Relaxed structures: P63/mmc Mg(0001) on Cmmm Ta5B6(010)

6 cells of Mg(0001) on 5 of Ta5B6(010), with [11-20] along [100]; the film is strained by +0.5% and −0.1% in the plane and +0.1% along its normal. The learned potential PET-MAD placed the film on the substrate, for up to three pairs of terminations. DFT then relaxed up to 6 Å on each side of the interface, with the rest of the substrate held and the rest of the film rigid, and the same atoms of each slab alone.

The interface (B60Mg30Ta50), relaxed in r2SCAN+rVV10:
140
Lattice="3.14 0 0 0 16.4071 0 0 0 48" pbc="T T F"
B 0.003 1.637 7.305
B 0.003 4.918 7.305
B 0.003 8.2 7.305
B 0.003 11.481 7.305
B 0.003 14.763 7.305
Ta 1.573 3.278 7.684
Ta 1.573 6.559 7.684
Ta 1.573 9.841 7.684
Ta 1.573 13.122 7.684
Ta 1.573 16.404 7.684
Ta 0.001 1.637 9.585
Ta 0.001 4.919 9.585
Ta 0.001 8.2 9.585
Ta 0.001 11.482 9.585
Ta 0.001 14.763 9.585
B 1.57 3.279 10.264
B 1.57 6.56 10.264
B 1.57 9.841 10.264
B 1.57 13.123 10.264
B 1.57 16.404 10.264
B 0 3.279 11.344
B 0 6.56 11.344
B 0 9.842 11.344
B 0 13.123 11.344
B 0 16.405 11.344
Ta 1.57 1.639 12.063
Ta 1.57 4.92 12.063
Ta 1.57 8.201 12.063
Ta 1.57 11.483 12.063
Ta 1.57 14.764 12.063
Ta 0 0 13.866
Ta 0 3.281 13.866
Ta 0 6.563 13.866
Ta 0 9.844 13.866
Ta 0 13.126 13.866
B 1.57 1.641 14.584
B 1.57 4.922 14.584
B 1.57 8.204 14.584
B 1.57 11.485 14.584
B 1.57 14.766 14.584
B 0 1.641 15.557
B 0 4.922 15.557
B 0 8.204 15.557
B 0 11.485 15.557
B 0 14.766 15.557
Ta 1.57 0 16.453
Ta 1.57 3.281 16.453
Ta 1.57 6.563 16.453
Ta 1.57 9.844 16.453
Ta 1.57 13.126 16.453
B 0 1.641 17.348
B 0 4.922 17.348
B 0 8.204 17.348
B 0 11.485 17.348
B 0 14.766 17.348
B 1.57 1.641 18.321
B 1.57 4.922 18.321
B 1.57 8.204 18.321
B 1.57 11.485 18.321
B 1.57 14.766 18.321
Ta 0 0 19.039
Ta 0 3.281 19.039
Ta 0 6.563 19.039
Ta 0 9.844 19.039
Ta 0 13.126 19.039
Ta 1.57 1.641 20.844
Ta 1.57 4.922 20.844
Ta 1.57 8.204 20.844
Ta 1.57 11.485 20.844
Ta 1.57 14.766 20.844
B 0 0 21.573
B 0 3.281 21.573
B 0 6.563 21.573
B 0 9.844 21.573
B 0 13.126 21.573
B 1.57 0 22.633
B 1.57 3.281 22.633
B 1.57 6.563 22.633
B 1.57 9.844 22.633
B 1.57 13.126 22.633
Ta 0 1.641 23.362
Ta 0 4.922 23.362
Ta 0 8.204 23.362
Ta 0 11.485 23.362
Ta 0 14.766 23.362
Ta 1.57 0.007 25.168
Ta 1.57 3.279 25.173
Ta 1.571 6.56 25.15
Ta 1.57 9.851 25.171
Ta 1.571 13.116 25.172
B 3.139 1.648 25.91
B 0.001 4.922 25.882
B 0.001 8.202 25.869
B 0.001 11.479 25.918
B 0 14.764 25.878
B 1.568 1.647 26.906
B 1.572 4.924 26.871
B 1.57 8.201 26.856
B 1.571 11.48 26.918
B 1.57 14.764 26.868
Ta 0.002 6.564 27.726
Ta 0.001 3.297 27.793
Ta 3.137 9.823 27.781
Ta 0.004 13.137 27.774
Ta 3.135 16.399 27.759
B 1.566 8.169 28.545
B 1.56 1.646 28.624
B 1.58 4.957 28.571
B 1.57 11.472 28.642
B 1.574 14.77 28.566
Mg 1.635 6.591 30.343
Mg 3.102 1.244 30.385
Mg 1.518 3.651 30.449
Mg 1.538 9.472 30.397
Mg 3.107 11.888 30.434
Mg 0.031 14.788 30.354
Mg 2.957 8.089 32.861
Mg 1.376 16.283 32.856
Mg 2.915 2.662 33.012
Mg 1.258 5.369 33.044
Mg 1.318 10.85 33.037
Mg 2.839 13.546 33.021
Mg 2.875 0.815 35.525
Mg 1.305 3.55 35.525
Mg 2.875 6.284 35.525
Mg 1.305 9.019 35.525
Mg 2.875 11.753 35.525
Mg 1.305 14.488 35.525
Mg 2.875 2.631 38.12
Mg 1.305 5.366 38.12
Mg 2.875 8.1 38.12
Mg 1.305 10.835 38.12
Mg 2.875 13.569 38.12
Mg 1.305 16.304 38.12
Mg 2.874 0.815 40.734
Mg 1.304 3.549 40.734
Mg 2.874 6.284 40.734
Mg 1.304 9.018 40.734
Mg 2.874 11.753 40.734
Mg 1.304 14.488 40.734

The strained slab of P63/mmc Mg(0001) alone (Mg30), relaxed in r2SCAN+rVV10:
30
Lattice="3.14 0 0 0 16.4071 0 0 0 24" pbc="T T F"
Mg 2.888 0.815 6.797
Mg 1.319 3.549 6.793
Mg 2.89 6.284 6.798
Mg 1.32 9.018 6.799
Mg 2.889 11.753 6.797
Mg 1.318 14.488 6.796
Mg 2.894 2.63 9.409
Mg 1.326 5.364 9.408
Mg 2.892 8.099 9.41
Mg 1.32 10.834 9.41
Mg 2.891 13.569 9.411
Mg 1.322 16.303 9.41
Mg 2.892 0.816 11.998
Mg 1.322 3.55 11.998
Mg 2.892 6.285 11.998
Mg 1.322 9.019 11.998
Mg 2.892 11.754 11.998
Mg 1.322 14.488 11.998
Mg 2.892 2.632 14.592
Mg 1.322 5.366 14.592
Mg 2.892 8.101 14.592
Mg 1.322 10.835 14.592
Mg 2.892 13.57 14.592
Mg 1.322 16.304 14.592
Mg 2.89 0.816 17.207
Mg 1.321 3.55 17.207
Mg 2.89 6.285 17.207
Mg 1.321 9.019 17.207
Mg 2.89 11.754 17.207
Mg 1.321 14.488 17.207

The interface (B60Mg30Ta50), relaxed in r2SCAN+rVV10:
140
Lattice="3.14 0 0 0 16.4071 0 0 0 48" pbc="T T F"
B 0.005 -0.001 7.308
B 0.005 3.28 7.308
B 0.005 6.561 7.308
B 0.005 9.843 7.308
B 0.005 13.124 7.308
Ta 1.575 1.639 7.688
Ta 1.575 4.921 7.688
Ta 1.575 8.202 7.688
Ta 1.575 11.483 7.688
Ta 1.575 14.765 7.688
Ta 0.002 -0.001 9.585
Ta 0.002 3.281 9.585
Ta 0.002 6.562 9.585
Ta 0.002 9.844 9.585
Ta 0.002 13.125 9.585
B 1.571 1.64 10.243
B 1.571 4.921 10.243
B 1.571 8.203 10.243
B 1.571 11.484 10.243
B 1.571 14.765 10.243
B 0 1.64 11.254
B 0 4.921 11.254
B 0 8.203 11.254
B 0 11.484 11.254
B 0 14.765 11.254
Ta 1.57 0 12.133
Ta 1.57 3.281 12.133
Ta 1.57 6.563 12.133
Ta 1.57 9.844 12.133
Ta 1.57 13.126 12.133
B 0 1.641 13.028
B 0 4.922 13.028
B 0 8.204 13.028
B 0 11.485 13.028
B 0 14.766 13.028
B 1.57 1.641 14.001
B 1.57 4.922 14.001
B 1.57 8.204 14.001
B 1.57 11.485 14.001
B 1.57 14.766 14.001
Ta 0 0 14.719
Ta 0 3.281 14.719
Ta 0 6.563 14.719
Ta 0 9.844 14.719
Ta 0 13.126 14.719
Ta 1.57 1.641 16.524
Ta 1.57 4.922 16.524
Ta 1.57 8.204 16.524
Ta 1.57 11.485 16.524
Ta 1.57 14.766 16.524
B 0 0 17.253
B 0 3.281 17.253
B 0 6.563 17.253
B 0 9.844 17.253
B 0 13.126 17.253
B 1.57 0 18.312
B 1.57 3.281 18.312
B 1.57 6.563 18.312
B 1.57 9.844 18.312
B 1.57 13.126 18.312
Ta 0 1.641 19.042
Ta 0 4.922 19.042
Ta 0 8.204 19.042
Ta 0 11.485 19.042
Ta 0 14.766 19.042
Ta 1.57 0 20.847
Ta 1.57 3.281 20.847
Ta 1.57 6.563 20.847
Ta 1.57 9.844 20.847
Ta 1.57 13.126 20.847
B 0 1.641 21.565
B 0 4.922 21.565
B 0 8.204 21.565
B 0 11.485 21.565
B 0 14.766 21.565
B 1.57 1.641 22.538
B 1.57 4.922 22.538
B 1.57 8.204 22.538
B 1.57 11.485 22.538
B 1.57 14.766 22.538
Ta 3.139 3.281 23.41
Ta 0 6.573 23.429
Ta 0 9.841 23.43
Ta 0 13.128 23.428
Ta 3.14 16.399 23.428
B 1.569 1.62 24.315
B 1.569 4.944 24.315
B 1.57 8.202 24.34
B 1.57 11.481 24.331
B 1.57 14.771 24.336
B 3.139 1.629 25.339
B 3.139 4.933 25.336
B 0.001 11.484 25.345
B 0 8.203 25.362
B 0 14.769 25.356
Ta 1.568 3.279 25.944
Ta 1.569 0 26.043
Ta 1.568 6.566 26.042
Ta 1.571 9.84 26.031
Ta 1.571 13.13 26.021
Ta 3.138 4.879 27.839
Ta 0.008 11.487 27.83
Ta 3.137 1.686 27.86
Ta 3.136 8.188 27.927
Ta 3.136 14.778 27.898
B 1.567 3.285 28.185
B 1.575 9.862 28.409
B 1.572 13.115 28.379
B 1.565 0.019 28.487
B 1.564 6.534 28.469
Mg 3.11 0.415 30.445
Mg 1.533 3.226 30.416
Mg 3.11 6.167 30.416
Mg 1.642 11.561 30.359
Mg 1.537 14.368 30.412
Mg 1.532 8.669 30.469
Mg 3.081 13.14 32.852
Mg 3.075 2.276 32.954
Mg 1.498 5.02 32.956
Mg 3.051 7.734 33.001
Mg 1.505 15.941 33.027
Mg 1.44 10.424 33.065
Mg 3.053 0.44 35.535
Mg 1.483 3.175 35.535
Mg 3.053 5.909 35.535
Mg 1.483 8.644 35.535
Mg 3.053 11.378 35.535
Mg 1.483 14.113 35.535
Mg 3.054 2.256 38.129
Mg 1.484 4.991 38.129
Mg 3.054 7.725 38.129
Mg 1.484 10.46 38.129
Mg 3.054 13.194 38.129
Mg 1.484 15.929 38.129
Mg 3.052 0.44 40.744
Mg 1.482 3.175 40.744
Mg 3.052 5.909 40.744
Mg 1.482 8.644 40.744
Mg 3.052 11.378 40.744
Mg 1.482 14.113 40.744

The interface (B60Mg30Ta50), relaxed in r2SCAN+rVV10:
140
Lattice="3.14 0 0 0 16.4071 0 0 0 48" pbc="T T F"
B 1.571 1.64 7.144
B 1.571 4.921 7.144
B 1.571 8.203 7.144
B 1.571 11.484 7.144
B 1.571 14.765 7.144
Ta 3.139 3.278 7.885
Ta 3.139 6.559 7.885
Ta 3.139 9.84 7.885
Ta 3.139 13.122 7.885
Ta 3.139 16.403 7.885
B 1.568 1.637 8.859
B 1.568 4.919 8.859
B 1.568 8.2 8.859
B 1.568 11.482 8.859
B 1.568 14.763 8.859
B 3.137 1.639 9.814
B 3.137 4.921 9.814
B 3.137 8.202 9.814
B 3.137 11.483 9.814
B 3.137 14.765 9.814
Ta 1.569 -0.002 10.538
Ta 1.569 3.28 10.538
Ta 1.569 6.561 10.538
Ta 1.569 9.843 10.538
Ta 1.569 13.124 10.538
Ta 0 1.641 12.349
Ta 0 4.922 12.349
Ta 0 8.204 12.349
Ta 0 11.485 12.349
Ta 0 14.766 12.349
B 1.57 0 13.079
B 1.57 3.281 13.079
B 1.57 6.563 13.079
B 1.57 9.844 13.079
B 1.57 13.126 13.079
B 0 0 14.138
B 0 3.281 14.138
B 0 6.563 14.138
B 0 9.844 14.138
B 0 13.126 14.138
Ta 1.57 1.641 14.867
Ta 1.57 4.922 14.867
Ta 1.57 8.204 14.867
Ta 1.57 11.485 14.867
Ta 1.57 14.766 14.867
Ta 0 0 16.672
Ta 0 3.281 16.672
Ta 0 6.563 16.672
Ta 0 9.844 16.672
Ta 0 13.126 16.672
B 1.57 1.641 17.391
B 1.57 4.922 17.391
B 1.57 8.204 17.391
B 1.57 11.485 17.391
B 1.57 14.766 17.391
B 0 1.641 18.363
B 0 4.922 18.363
B 0 8.204 18.363
B 0 11.485 18.363
B 0 14.766 18.363
Ta 1.57 0 19.259
Ta 1.57 3.281 19.259
Ta 1.57 6.563 19.259
Ta 1.57 9.844 19.259
Ta 1.57 13.126 19.259
B 0 1.641 20.154
B 0 4.922 20.154
B 0 8.204 20.154
B 0 11.485 20.154
B 0 14.766 20.154
B 1.57 1.641 21.127
B 1.57 4.922 21.127
B 1.57 8.204 21.127
B 1.57 11.485 21.127
B 1.57 14.766 21.127
Ta 0 0 21.845
Ta 0 3.281 21.845
Ta 0 6.563 21.845
Ta 0 9.844 21.845
Ta 0 13.126 21.845
Ta 1.571 8.202 23.634
Ta 1.57 1.642 23.652
Ta 1.571 4.911 23.653
Ta 1.571 11.498 23.653
Ta 1.57 14.763 23.655
B 0 3.283 24.383
B 0.001 6.543 24.353
B 0.001 9.863 24.352
B 0 13.126 24.388
B 0 16.404 24.375
B 1.57 -0.002 25.479
B 1.571 3.282 25.49
B 1.572 6.549 25.472
B 1.572 9.856 25.469
B 1.571 13.125 25.497
Ta 0.002 8.202 26.08
Ta 3.14 1.641 26.164
Ta 0.002 4.922 26.184
Ta 0.002 11.485 26.182
Ta 3.14 14.765 26.175
Ta 1.562 0.001 27.966
Ta 1.575 3.29 28.035
Ta 1.574 6.609 28.001
Ta 1.573 9.799 27.973
Ta 1.575 13.11 28.067
B 0.003 8.206 28.325
B 3.138 1.629 28.524
B 0.006 4.939 28.629
B 0.007 11.455 28.609
B 3.136 14.784 28.558
Mg 3.069 0.07 30.506
Mg 0.032 2.882 30.558
Mg 1.597 5.34 30.591
Mg 0.032 8.143 30.559
Mg 1.599 11.076 30.562
Mg 0.036 13.579 30.617
Mg 1.618 1.649 32.998
Mg 1.624 7.193 33.103
Mg 0.06 9.937 33.106
Mg 1.644 12.65 33.147
Mg 0.053 4.452 33.171
Mg 0.106 15.34 33.212
Mg 0.07 2.623 35.683
Mg 1.64 5.358 35.683
Mg 0.07 8.092 35.683
Mg 1.64 10.827 35.683
Mg 0.07 13.562 35.683
Mg 1.64 16.296 35.683
Mg 1.64 1.705 38.277
Mg 0.07 4.439 38.277
Mg 1.64 7.174 38.277
Mg 0.07 9.908 38.277
Mg 1.64 12.643 38.277
Mg 0.07 15.377 38.277
Mg 0.069 2.623 40.892
Mg 1.639 5.358 40.892
Mg 0.069 8.092 40.892
Mg 1.639 10.827 40.892
Mg 0.069 13.561 40.892
Mg 1.639 16.296 40.892
